Relaxed structures: Fm-3m BaF2(111) on P-3m1 CaMg2As2(0001)

7 cells of BaF2(111) on 7 of CaMg2As2(0001), with [3-2-1] along [5-4-10]; the film is strained by −0.4% and −0.4% in the plane and +0.4% along its normal. The learned potential PET-MAD placed the film on the substrate, for up to three pairs of terminations. DFT then relaxed up to 6 Å on each side of the interface, with the rest of the substrate held and the rest of the film rigid, and the same atoms of each slab alone.

The interface (42 As, 42 Ba, 21 Ca, 84 F and 42 Mg atoms), relaxed in r2SCAN+rVV10:
231
Lattice="-2.1677 11.2638 0 -8.6709 -7.5092 0 0 0 56" pbc="T T F"
Mg -8.674 -2.499 7.557
Mg -4.338 -2.499 7.557
Mg -6.506 1.256 7.557
Mg -2.171 1.256 7.557
Mg -8.674 5.011 7.557
Mg -4.338 5.011 7.557
Mg -2.171 8.765 7.557
As -8.673 -5.003 8.176
As -6.505 -1.248 8.176
As -2.17 -1.248 8.176
As -8.673 2.506 8.176
As -4.337 2.506 8.176
As -6.505 6.261 8.176
As -2.17 6.261 8.176
Ca -8.667 -7.505 10.01
Ca -6.5 -3.75 10.01
Ca -8.667 0.004 10.01
Ca -4.332 0.004 10.01
Ca -6.5 3.759 10.01
Ca -2.164 3.759 10.01
Ca -4.332 7.513 10.01
As -8.671 -2.504 11.757
As -4.335 -2.504 11.757
As -6.503 1.251 11.757
As -2.167 1.251 11.757
As -8.671 5.006 11.757
As -4.335 5.006 11.757
As -2.167 8.76 11.757
Mg -8.671 -5.006 12.576
Mg -6.503 -1.251 12.576
Mg -2.168 -1.251 12.576
Mg -8.671 2.503 12.576
Mg -4.335 2.503 12.576
Mg -6.503 6.258 12.576
Mg -2.168 6.258 12.576
Mg -8.671 -2.503 14.478
Mg -4.335 -2.503 14.478
Mg -6.503 1.252 14.478
Mg -2.168 1.252 14.478
Mg -8.671 5.006 14.478
Mg -4.335 5.006 14.478
Mg -2.168 8.761 14.478
As -8.671 -5.006 15.297
As -6.503 -1.251 15.297
As -2.168 -1.251 15.297
As -8.671 2.503 15.297
As -4.335 2.503 15.297
As -6.503 6.258 15.297
As -2.168 6.258 15.297
Ca -6.503 -3.755 17.077
Ca -8.671 0 17.077
Ca -4.335 0 17.077
Ca 0 0 17.077
Ca -6.503 3.755 17.077
Ca -2.168 3.755 17.077
Ca -4.335 7.509 17.077
As -8.671 -2.503 18.857
As -4.335 -2.503 18.857
As -6.503 1.252 18.857
As -2.168 1.252 18.857
As -8.671 5.006 18.857
As -4.335 5.006 18.857
As -2.168 8.761 18.857
Mg -8.671 -5.006 19.675
Mg -6.503 -1.251 19.675
Mg -2.168 -1.251 19.675
Mg -8.671 2.503 19.675
Mg -4.335 2.503 19.675
Mg -6.503 6.258 19.675
Mg -2.168 6.258 19.675
Mg -8.671 -2.503 21.577
Mg -4.335 -2.503 21.577
Mg -6.503 1.252 21.577
Mg -2.168 1.252 21.577
Mg -8.671 5.006 21.577
Mg -4.335 5.006 21.577
Mg -2.168 8.761 21.577
As -8.667 -5.009 22.376
As -6.513 -1.253 22.408
As -2.182 -1.25 22.374
As -8.661 2.492 22.408
As -4.342 2.499 22.446
As -6.497 6.266 22.377
As -2.162 6.259 22.398
Ca -0.031 -0.004 24.116
Ca -6.516 3.831 24.103
Ca -6.514 -3.79 24.199
Ca -4.372 -0.082 24.183
Ca -8.67 -0.036 24.183
Ca -2.091 3.778 24.182
Ca -4.338 7.529 24.182
As -8.505 4.981 25.883
As -2.293 8.876 25.864
As -4.402 -2.538 25.986
As -2.191 1.267 25.951
As -8.717 -2.702 26.053
As -4.21 5.079 26.083
As -6.491 1.134 26.334
Mg -4.357 2.563 26.259
Mg -8.73 2.494 26.551
Mg -8.56 -5.344 26.737
Mg -2.36 -1.181 26.709
Mg -6.394 6.272 26.726
Mg -1.995 6.425 26.703
Mg -6.61 -1.471 26.806
F -8.945 2.48 28.448
F -1.762 6.996 28.548
F -8.212 -6.016 28.617
F -2.814 -0.819 28.657
F -6.183 6.361 28.721
F -6.91 -1.862 28.761
Ba -3.857 1.603 29.626
Ba -7.755 4.493 29.625
Ba -4.577 -2.507 29.674
Ba -8.144 0.251 29.704
F -2.525 3.689 29.658
Ba -3.709 5.861 29.727
Ba -2.629 10.33 29.692
Ba -8.712 -3.79 29.772
F -5.335 3.794 30.414
F -6.257 -4.418 30.584
F -5.571 -0.137 30.567
F -4.254 8.342 30.558
F -1.515 1.222 30.652
F -9.596 -1.615 30.79
F -8.983 2.49 30.889
F -4.651 -2.525 32.344
F -4.038 1.744 32.335
F -8.701 -4.113 32.403
F -8.044 0.164 32.411
F -7.492 4.505 32.358
F -3.539 5.991 32.377
F -2.817 10.304 32.39
Ba -6.229 -4.486 33.304
Ba -9.659 -1.803 33.339
Ba -5.606 -0.207 33.283
Ba -1.575 1.396 33.286
Ba -5.031 4.035 33.259
Ba -4.362 8.366 33.293
Ba -9.013 2.477 33.388
F -7.783 -6.469 34.214
F -7.163 -2.178 34.214
F -3.138 -0.569 34.214
F -6.544 2.113 34.214
F -2.518 3.722 34.214
F -5.925 6.404 34.214
F -1.899 8.013 34.214
F -6.234 -4.501 35.987
F -9.64 -1.819 35.987
F -5.614 -0.21 35.987
F -1.589 1.399 35.987
F -9.021 2.472 35.987
F -4.995 4.081 35.987
F -4.375 8.372 35.987
Ba -7.782 -6.468 36.886
Ba -7.163 -2.177 36.886
Ba -3.137 -0.568 36.886
Ba -6.543 2.114 36.886
Ba -2.518 3.723 36.886
Ba -5.924 6.405 36.886
Ba -1.898 8.014 36.886
F -8.712 -4.145 37.784
F -4.686 -2.536 37.784
F -8.092 0.146 37.784
F -4.067 1.755 37.784
F -7.473 4.437 37.784
F -3.447 6.046 37.784
F -2.828 10.337 37.784
F -7.782 -6.468 39.557
F -7.163 -2.177 39.557
F -3.137 -0.568 39.557
F -6.543 2.114 39.557
F -2.518 3.723 39.557
F -5.924 6.405 39.557
F -1.898 8.014 39.557
Ba -8.711 -4.144 40.455
Ba -4.685 -2.535 40.455
Ba -8.092 0.147 40.455
Ba -4.066 1.756 40.455
Ba -7.472 4.438 40.455
Ba -3.447 6.047 40.455
Ba -2.827 10.338 40.455
F -6.234 -4.503 41.353
F -9.641 -1.821 41.353
F -5.615 -0.211 41.353
F -1.589 1.398 41.353
F -9.021 2.47 41.353
F -4.996 4.079 41.353
F -4.376 8.37 41.353
F -8.711 -4.144 43.126
F -4.685 -2.534 43.126
F -8.092 0.147 43.126
F -4.066 1.756 43.126
F -7.472 4.438 43.126
F -3.446 6.047 43.126
F -2.827 10.338 43.126
Ba -6.238 -4.502 44.036
Ba -9.644 -1.82 44.036
Ba -5.619 -0.211 44.036
Ba -1.593 1.398 44.036
Ba -9.025 2.471 44.036
Ba -4.999 4.08 44.036
Ba -4.38 8.371 44.036
F -7.782 -6.468 44.954
F -7.163 -2.177 44.954
F -3.137 -0.568 44.954
F -6.543 2.114 44.954
F -2.518 3.723 44.954
F -5.924 6.405 44.954
F -1.898 8.014 44.954
F -6.235 -4.506 46.686
F -9.641 -1.824 46.686
F -5.615 -0.215 46.686
F -1.59 1.394 46.686
F -9.022 2.467 46.686
F -4.996 4.076 46.686
F -4.377 8.367 46.686
Ba -7.786 -6.475 47.602
Ba -7.166 -2.184 47.602
Ba -3.14 -0.574 47.602
Ba -6.547 2.107 47.602
Ba -2.521 3.717 47.602
Ba -5.928 6.398 47.602
Ba -1.902 8.008 47.602
F -8.711 -4.148 48.441
F -4.686 -2.539 48.441
F -8.092 0.142 48.441
F -4.066 1.752 48.441
F -7.473 4.433 48.441
F -3.447 6.043 48.441
F -2.828 10.334 48.441

The strained slab of Fm-3m BaF2(111) alone (42 Ba and 84 F atoms), relaxed in r2SCAN+rVV10:
126
Lattice="-2.1677 11.2638 0 -8.6709 -7.5092 0 0 0 33.6" pbc="T T F"
F -7.795 -6.486 7.032
F -7.176 -2.194 7.032
F -3.149 -0.586 7.033
F -6.555 2.096 7.032
F -2.53 3.705 7.033
F -5.938 6.387 7.035
F -1.911 7.996 7.035
Ba -8.725 -4.163 7.868
Ba -4.701 -2.554 7.869
Ba -8.107 0.129 7.869
Ba -4.08 1.737 7.869
Ba -7.486 4.419 7.868
Ba -3.462 6.028 7.87
Ba -2.843 10.319 7.869
F -6.246 -4.52 8.786
F -9.654 -1.839 8.786
F -5.627 -0.229 8.786
F -1.602 1.379 8.786
F -9.033 2.453 8.785
F -5.009 4.062 8.785
F -4.39 8.352 8.786
F -8.724 -4.16 10.517
F -4.697 -2.552 10.516
F -8.104 0.13 10.515
F -4.079 1.739 10.515
F -7.484 4.422 10.515
F -3.46 6.03 10.515
F -2.84 10.321 10.516
Ba -6.247 -4.52 11.434
Ba -9.653 -1.838 11.432
Ba -5.627 -0.229 11.434
Ba -1.602 1.381 11.434
Ba -9.034 2.453 11.434
Ba -5.01 4.062 11.433
Ba -4.388 8.353 11.434
F -7.793 -6.486 12.342
F -7.174 -2.195 12.342
F -3.148 -0.585 12.342
F -6.555 2.096 12.342
F -2.529 3.706 12.342
F -5.935 6.387 12.342
F -1.91 7.996 12.342
F -6.244 -4.518 14.115
F -9.651 -1.836 14.115
F -5.625 -0.227 14.115
F -1.599 1.383 14.115
F -9.031 2.455 14.115
F -5.006 4.064 14.115
F -4.386 8.355 14.115
Ba -7.793 -6.485 15.014
Ba -7.173 -2.194 15.014
Ba -3.148 -0.584 15.014
Ba -6.554 2.097 15.014
Ba -2.528 3.707 15.014
Ba -5.935 6.388 15.014
Ba -1.909 7.998 15.014
F -8.722 -4.161 15.912
F -4.697 -2.552 15.912
F -8.103 0.13 15.912
F -4.077 1.739 15.912
F -7.484 4.421 15.912
F -3.458 6.03 15.912
F -2.839 10.321 15.912
F -7.793 -6.484 17.685
F -7.173 -2.193 17.685
F -3.147 -0.584 17.685
F -6.554 2.098 17.685
F -2.528 3.707 17.685
F -5.935 6.389 17.685
F -1.909 7.998 17.685
Ba -8.722 -4.16 18.583
Ba -4.696 -2.551 18.583
Ba -8.102 0.131 18.583
Ba -4.077 1.74 18.583
Ba -7.483 4.422 18.583
Ba -3.457 6.031 18.583
Ba -2.838 10.322 18.583
F -6.245 -4.519 19.481
F -9.651 -1.837 19.481
F -5.626 -0.228 19.481
F -1.6 1.381 19.481
F -9.032 2.454 19.481
F -5.006 4.063 19.481
F -4.387 8.354 19.481
F -8.722 -4.16 21.254
F -4.696 -2.551 21.254
F -8.102 0.131 21.254
F -4.077 1.74 21.254
F -7.483 4.422 21.254
F -3.457 6.031 21.254
F -2.838 10.322 21.254
Ba -6.248 -4.518 22.164
Ba -9.655 -1.837 22.164
Ba -5.629 -0.227 22.164
Ba -1.603 1.382 22.164
Ba -9.036 2.454 22.164
Ba -5.01 4.064 22.164
Ba -4.391 8.355 22.164
F -7.793 -6.484 23.082
F -7.174 -2.193 23.082
F -3.148 -0.584 23.082
F -6.554 2.098 23.082
F -2.528 3.707 23.082
F -5.935 6.389 23.082
F -1.909 7.998 23.082
F -6.245 -4.523 24.814
F -9.652 -1.841 24.814
F -5.626 -0.232 24.814
F -1.6 1.377 24.814
F -9.033 2.45 24.814
F -5.007 4.059 24.814
F -4.387 8.35 24.814
Ba -7.796 -6.491 25.73
Ba -7.177 -2.2 25.73
Ba -3.151 -0.591 25.73
Ba -6.558 2.091 25.73
Ba -2.532 3.7 25.73
Ba -5.938 6.382 25.73
Ba -1.912 7.991 25.73
F -8.722 -4.165 26.569
F -4.696 -2.556 26.569
F -8.103 0.126 26.569
F -4.077 1.735 26.569
F -7.483 4.417 26.569
F -3.458 6.026 26.569
F -2.838 10.317 26.569
